Relaxed surfaces of LiB6 (Pm-3m)

Miller indices refer to the conventional cell with roughly a = 4.1 Å. A slab's termination, or an adsorbate's site, needn't be the most stable one. Unless it was free, the lattice is the bulk crystal's, which may come from another functional.

A (100) slab (48 B and 8 Li atoms), relaxed in r2SCAN with the first 26 atoms held:
56
Lattice="5.8376 0 0 0 5.8376 0 0 0 30.5712" pbc="T T F"
B 2.919 0 11.972
B 0 2.919 11.972
B 2.035 0.884 13.222
B 3.803 0.884 13.222
B 0.884 2.035 13.222
B 4.954 2.035 13.222
B 0.884 3.803 13.222
B 4.954 3.803 13.222
B 2.035 4.954 13.222
B 3.803 4.954 13.222
B 2.919 0 14.472
B 0 2.919 14.472
Li 0 0 15.286
Li 2.919 2.919 15.286
B 2.919 0 16.1
B 0 2.919 16.1
B 2.035 0.884 17.349
B 3.803 0.884 17.349
B 0.884 2.035 17.349
B 4.954 2.035 17.349
B 0.884 3.803 17.349
B 4.954 3.803 17.349
B 2.035 4.954 17.349
B 3.803 4.954 17.349
B 2.919 0 18.599
B 0 2.919 18.599
B 2.919 0 8.154
B 0 2.919 8.154
Li 0 0 8.341
B 2.03 0.91 9.167
B 3.807 0.91 9.167
B 0.91 2.03 9.167
B 4.927 2.03 9.167
B 0.91 3.807 9.167
B 4.927 3.807 9.167
B 2.03 4.927 9.167
B 3.807 4.927 9.167
B 2.919 0 10.306
B 0 2.919 10.306
Li 2.919 2.919 11.819
Li 0 0 11.953
Li 2.919 2.919 18.618
Li 0 0 18.752
B 2.919 0 20.265
B 0 2.919 20.265
B 2.009 0.889 21.404
B 3.829 0.889 21.404
B 0.889 2.009 21.404
B 4.949 2.009 21.404
B 0.889 3.829 21.404
B 4.949 3.829 21.404
B 2.009 4.949 21.404
B 3.829 4.949 21.404
Li 2.919 2.919 22.23
B 2.919 0 22.417
B 0 2.919 22.417

A (100) slab (24 B and 4 Li atoms), relaxed in r2SCAN with the first 12 atoms held:
28
Lattice="4.1278 0 0 0 4.1278 0 0 0 29.7571" pbc="T T F"
B 2.064 2.064 11.972
B 2.064 0.814 13.222
B 0.814 2.064 13.222
B 3.314 2.064 13.222
B 2.064 3.314 13.222
B 2.064 2.064 14.472
Li 0 0 15.286
B 2.064 2.064 16.1
B 2.064 0.814 17.349
B 0.814 2.064 17.349
B 3.314 2.064 17.349
B 2.064 3.314 17.349
B 2.064 2.064 8.081
Li 0 0 8.353
B 2.064 0.804 9.135
B 0.804 2.064 9.135
B 3.324 2.064 9.135
B 2.064 3.324 9.135
B 2.064 2.064 10.272
Li 0 0 12.095
B 2.064 2.064 18.586
Li 0 0 19.076
B 2.064 2.064 20.223
B 2.064 0.785 21.375
B 0.785 2.064 21.375
B 3.343 2.064 21.375
B 2.064 3.343 21.375
B 2.064 2.064 22.366

A (111) slab (30 B and 5 Li atoms), relaxed in r2SCAN with the first 13 atoms held:
35
Lattice="5.8376 0 0 2.9188 5.0555 0 0 0 24.5327" pbc="T T F"
B 2.919 0.665 10.353
B 2.035 2.195 10.353
B 3.803 2.195 10.353
B 2.035 1.175 11.796
B 3.803 1.175 11.796
B 2.919 2.706 11.796
Li 5.838 3.37 12.266
B 0.884 0.51 12.736
B 4.954 0.51 12.736
B 2.919 4.035 12.736
B 5.838 1.02 14.18
B 3.803 4.545 14.18
B 7.873 4.545 14.18
B 5.838 0.932 7.264
B 3.726 4.589 7.264
B 7.949 4.589 7.264
B 5.838 2.373 7.911
B 4.974 3.869 7.911
B 6.701 3.869 7.911
Li 2.919 1.685 8.081
B 4.962 2.865 9.399
B 6.713 2.865 9.399
B 5.838 4.382 9.399
Li 0 0 10.435
Li 2.919 1.685 14.098
B 5.838 2.359 15.134
B 4.962 3.876 15.134
B 6.713 3.876 15.134
Li 0 0 16.452
B 4.974 2.872 16.621
B 6.701 2.872 16.621
B 5.838 4.368 16.621
B 2.919 0.753 17.269
B 2.111 2.151 17.269
B 3.726 2.151 17.269

A (211) slab (84 B and 14 Li atoms), relaxed in r2SCAN with the first 40 atoms held:
98
Lattice="7.1496 0 0 0 11.6752 0 0 0 25.8562" pbc="T T F"
B 5.236 0.884 10.911
B 5.236 4.954 10.911
B 5.236 6.721 10.911
B 5.236 10.791 10.911
B 2.853 2.919 11.065
B 2.853 8.756 11.065
B 6.68 0 11.421
B 6.68 5.838 11.421
B 4.296 2.035 11.575
B 4.296 3.803 11.575
B 4.296 7.873 11.575
B 4.296 9.64 11.575
Li 0 2.919 12.085
Li 0 8.756 12.085
B 2.853 2.035 12.596
B 2.853 3.803 12.596
B 2.853 7.873 12.596
B 2.853 9.64 12.596
B 0.47 0 12.75
B 0.47 5.838 12.75
B 4.296 2.919 13.106
B 4.296 8.756 13.106
B 1.913 0.884 13.26
B 1.913 4.954 13.26
B 1.913 6.721 13.26
B 1.913 10.791 13.26
Li 4.766 0 13.771
Li 4.766 5.838 13.771
B 0.47 0.884 14.281
B 0.47 4.954 14.281
B 0.47 6.721 14.281
B 0.47 10.791 14.281
B 5.236 2.919 14.435
B 5.236 8.756 14.435
B 1.913 0 14.791
B 1.913 5.838 14.791
B 6.68 2.035 14.946
B 6.68 3.803 14.946
B 6.68 7.873 14.946
B 6.68 9.64 14.946
B 2.901 0.816 7.443
B 2.685 11.011 7.664
B 3.204 6.848 7.795
Li 0.576 0.155 7.879
B 1.036 3.181 7.908
B 0.696 8.748 7.857
B 4.619 6.394 8.06
B 1.989 7.83 8.084
B 2.241 2.124 8.156
B 2.051 9.644 8.169
B 4.127 0.264 8.283
B 3.541 5.228 8.36
B 2.376 4.024 8.481
B 0.546 2.132 9.164
B 0.453 7.824 9.174
Li 4.403 8.577 9.205
B 0.499 9.697 9.187
B 0.654 3.951 9.271
B 5.254 0.019 9.373
Li 4.656 2.881 9.406
B 5.221 5.655 9.359
B 1.886 8.714 9.642
B 1.978 2.869 9.697
B 6.623 6.693 9.839
B 6.696 0.936 9.869
B 6.69 10.849 9.871
B 6.748 4.968 9.958
Li 2.759 0.032 11.083
Li 2.632 5.826 11.081
Li 2.135 2.93 14.775
Li 2.008 8.725 14.773
B 5.168 3.789 15.899
B 5.293 2.063 16.017
B 5.219 7.82 15.987
B 5.226 9.582 15.985
B 2.881 0.043 16.214
B 2.788 5.888 16.159
B 6.695 3.102 16.497
Li 0.11 5.875 16.45
B 6.662 8.738 16.483
B 4.112 4.806 16.585
Li 0.363 0.18 16.651
B 4.313 0.932 16.682
B 4.22 6.625 16.692
B 4.268 10.734 16.669
B 2.391 4.732 17.375
B 1.225 3.528 17.496
B 0.639 8.493 17.574
B 2.525 6.633 17.7
B 2.715 10.788 17.687
B 2.778 0.926 17.772
B 0.147 2.362 17.796
B 3.73 5.575 17.948
B 4.071 0.008 17.999
Li 4.19 8.601 17.977
B 1.562 1.909 18.062
B 2.082 9.42 18.192
B 1.866 7.941 18.413

A (110) slab (48 B and 8 Li atoms), relaxed in r2SCAN with the first 22 atoms held:
56
Lattice="7.1496 0 0 2.3832 6.7407 0 0 0 25.7352" pbc="T T F"
B 5.236 1.175 10.833
B 6.68 2.195 10.833
B 2.853 4.545 10.833
B 4.296 5.566 10.833
B 4.296 0.51 11.984
B 7.62 2.86 11.984
B 1.913 3.881 11.984
B 5.236 6.23 11.984
Li 0 0 12.868
B 2.853 1.02 12.868
B 1.913 2.35 12.868
Li 4.766 3.37 12.868
B 7.62 4.391 12.868
B 6.68 5.72 12.868
B 4.296 0.51 13.751
B 7.62 2.86 13.751
B 1.913 3.881 13.751
B 5.236 6.23 13.751
B 5.236 1.175 14.903
B 6.68 2.195 14.903
B 2.853 4.545 14.903
B 4.296 5.566 14.903
B 7.502 3.177 8.097
Li 8.013 5.666 8.104
B 5.496 6.014 8.097
B 3.989 0.491 8.305
B 1.792 3.598 8.305
B 2.22 0.55 8.503
B 1.258 1.91 8.503
B 6.66 2.131 9.016
B 4.229 5.568 9.016
B 5.177 1.243 9.073
B 2.897 4.466 9.073
B 6.62 0.642 9.895
B 5.303 2.742 9.948
B 4.352 4.086 9.948
B 2.812 6.027 9.895
Li 2.891 2.044 10.561
Li 6.651 4.703 10.63
Li 1.884 1.332 15.105
Li 7.657 5.414 15.174
B 6.736 0.715 15.788
B 5.195 2.657 15.84
B 4.237 4.012 15.84
B 2.92 6.112 15.788
B 5.28 1.096 16.663
B 6.612 2.198 16.719
B 2.793 4.613 16.663
B 4.276 5.502 16.719
B 6.987 3.92 17.232
B 6.025 5.281 17.232
B 4.175 0.227 17.43
B 1.606 3.861 17.43
Li 3.246 2.295 17.631
B 7.879 2.643 17.639
B 5.119 6.548 17.639
